Relaxed crystal structures

Mg3B2N4 (P42/nnm), relaxed in HSE06:
{"group": "P4_2/nnm", "origin": 1, "cell": {"a": 5.452, "c": 8.967}, "sites": [["Mg", "2b", 0, 0, 0.5], ["Mg", "4c", 0, 0.5, 0], ["B", "4e", 0.25, 0.25, 0.25], ["N", "8m", 0.2704, 0.2704, 0.1025]]}

Zn3B2N4 (R-3m), relaxed in HSE06:
{"group": "R-3m", "cell": {"a": 11.312, "c": 9.235}, "sites": [["Zn", "9e", 0.5, 0, 0], ["Zn", "18f", 0.2649, 0, 0], ["B", "18h", 0.2589, 0.7411, -0.0156], ["N", "18h", 0.4067, 0.5933, -0.028], ["N", "18h", 0.1852, 0.8148, 0.0121]]}

Mg3B2N4 (I213), relaxed in HSE06:
{"group": "I2_13", "cell": {"a": 7.69}, "sites": [["Mg", "12b", 0.8704, 0, 0.25], ["B", "8a", 0.1613, 0.1613, 0.1613], ["N", "8a", 0.0609, 0.0609, 0.0609], ["N", "8a", 0.2626, 0.2626, 0.2626]]}

Ca3B2N4 (I213), relaxed in HSE06:
{"group": "I2_13", "cell": {"a": 8.592}, "sites": [["Ca", "12b", 0.8804, 0, 0.25], ["B", "8a", 0.1629, 0.1629, 0.1629], ["N", "8a", 0.0726, 0.0726, 0.0726], ["N", "8a", 0.2535, 0.2535, 0.2535]]}

Mg3B2N4 (Ccce), relaxed in HSE06:
{"group": "Ccce", "origin": 1, "cell": {"a": 5.528, "b": 9.186, "c": 10.217}, "sites": [["Mg", "4a", 0, 0, 0], ["Mg", "8g", 0, 0, 0.2819], ["B", "8h", 0.25, 0.25, 0.1367], ["N", "16i", 0.2083, 0.1073, 0.1388]]}

Mg3B2N4 (Ccce), relaxed in HSE06:
{"group": "Ccce", "origin": 1, "cell": {"a": 5.459, "b": 8.918, "c": 22.316}, "sites": [["Mg", "4a", 0, 0, 0], ["Mg", "4b", 0, 0, 0.5], ["Mg", "8g", 0, 0, 0.1277], ["Mg", "8g", 0, 0, 0.2631], ["B", "8h", 0.25, 0.25, 0.0574], ["B", "8h", 0.25, 0.25, 0.1959], ["N", "16i", 0.2304, 0.1008, 0.0566], ["N", "16i", 0.2047, 0.1035, 0.1971]]}

Mg3B2N4 (Ccce), relaxed in HSE06:
{"group": "Ccce", "origin": 1, "cell": {"a": 5.495, "b": 9.102, "c": 21.063}, "sites": [["Mg", "4a", 0, 0, 0], ["Mg", "4b", 0, 0, 0.5], ["Mg", "8g", 0, 0, 0.1286], ["Mg", "8g", 0, 0, 0.2662], ["B", "8h", 0.25, 0.25, 0.0599], ["B", "8h", 0.25, 0.25, 0.8052], ["N", "16i", 0.2303, 0.1038, 0.0591], ["N", "16i", 0.2052, 0.1067, 0.804]]}

Mg3B2N4 (C222), relaxed in HSE06:
{"group": "C222", "cell": {"a": 5.493, "b": 9.093, "c": 21.123}, "sites": [["Mg", "2a", 0, 0, 0], ["Mg", "4i", 0, 0, 0.1283], ["Mg", "4j", 0, 0.5, 0.1276], ["Mg", "4i", 0, 0, 0.2564], ["Mg", "4i", 0, 0, 0.3934], ["Mg", "4j", 0, 0.5, 0.3624], ["Mg", "2c", 0.5, 0, 0.5], ["B", "4k", 0.25, 0.25, 0.0682], ["B", "4k", 0.25, 0.25, 0.8122], ["B", "4k", 0.25, 0.25, 0.3225], ["B", "4k", 0.25, 0.25, 0.5666], ["N", "8l", 0.2278, 0.1038, 0.0691], ["N", "8l", 0.2309, 0.1036, 0.813], ["N", "8l", 0.2061, 0.1064, 0.3237], ["N", "8l", 0.2921, 0.1061, 0.5677]]}

Mg3B2N4 (P2/c), relaxed in HSE06:
{"group": "P2/c", "cell": {"a": 9.071, "b": 5.498, "c": 10.501, "beta": 89.95}, "sites": [["Mg", "2f", 0.5, 0.2625, 0.25], ["Mg", "2f", 0.5, 0.762, 0.25], ["Mg", "4g", 0.2446, 0.7434, 0.8859], ["Mg", "4g", 0.9648, 0.75, 0.0189], ["B", "2d", 0.5, 0, 0], ["B", "4g", 0.7564, 0.4808, 0.8605], ["B", "2e", 0, 0.0458, 0.25], ["N", "4g", 0.4367, 0.97, 0.8867], ["N", "4g", 0.6705, 0.5059, 0.7585], ["N", "4g", 0.9441, 0.9502, 0.633], ["N", "4g", 0.1593, 0.5459, 0.0368]]}
